Relaxed crystal structures

ZnBe2Te3 (Imm2), relaxed in r2SCAN+rVV10:
{"group": "Imm2", "cell": {"a": 12.258, "b": 4.082, "c": 5.798}, "sites": [["Zn", "2a", 0, 0, 0], ["Be", "4c", 0.3311, 0, 0.002], ["Te", "2b", 0, 0.5, 0.2795], ["Te", "4c", 0.3248, 0.5, 0.2394]]}

Os2PoTe3 (R-3), relaxed in r2SCAN+rVV10:
{"group": "R-3", "cell": {"a": 9.232, "c": 11.067}, "sites": [["Os", "3a", 0, 0, 0], ["Os", "9e", 0.5, 0, 0], ["Po", "6c", 0, 0, 0.3684], ["Te", "18f", 0.9188, 0.3358, 0.2099]]}

ZnBe2Te3 (P3m1), relaxed in r2SCAN+rVV10:
{"group": "P3m1", "cell": {"a": 4.093, "c": 10.05}, "sites": [["Zn", "1a", 0, 0, 0], ["Te", "1a", 0, 0, 0.26], ["Be", "1b", "1/3", "2/3", 0.3367], ["Te", "1b", "1/3", "2/3", 0.5799], ["Be", "1c", "2/3", "1/3", 0.6571], ["Te", "1c", "2/3", "1/3", 0.8989]]}

Be2CoTe3 (Imm2), relaxed in r2SCAN+rVV10:
{"group": "Imm2", "cell": {"a": 12.175, "b": 4.02, "c": 5.78}, "sites": [["Co", "2a", 0, 0, 0], ["Be", "4c", 0.3305, 0, -0.001], ["Te", "2b", 0, 0.5, 0.2698], ["Te", "4c", 0.3277, 0.5, 0.2399]]}

GeIr2Te3 (P21), relaxed in r2SCAN+rVV10:
{"group": "P2_1", "cell": {"a": 6.322, "b": 6.309, "c": 6.334, "beta": 90.38}, "sites": [["Ir", "2a", -0.0113, 0, 0.7517], ["Ir", "2a", 0.5003, 0.5119, 0.7637], ["Ge", "2a", 0.3775, 0.3764, 0.1204], ["Te", "2a", 0.1288, 0.6267, 0.6286], ["Te", "2a", 0.6174, 0.6248, 0.369], ["Te", "2a", 0.8653, 0.375, 0.8825]]}

Be2MnTe3 (Imm2), relaxed in r2SCAN+rVV10:
{"group": "Imm2", "cell": {"a": 12.418, "b": 4.061, "c": 5.94}, "sites": [["Mn", "2a", 0, 0, 0], ["Be", "4c", 0.3293, 0, 0.0036], ["Te", "2b", 0, 0.5, 0.2956], ["Te", "4c", 0.3209, 0.5, 0.2368]]}

ZnBe2Te3 (I-4m2), relaxed in r2SCAN+rVV10:
{"group": "I-4m2", "cell": {"a": 4.081, "c": 17.468}, "sites": [["Zn", "2a", 0, 0, 0], ["Be", "4e", 0, 0, 0.3294], ["Te", "4f", 0, 0.5, 0.0924], ["Te", "2d", 0, 0.5, 0.75]]}
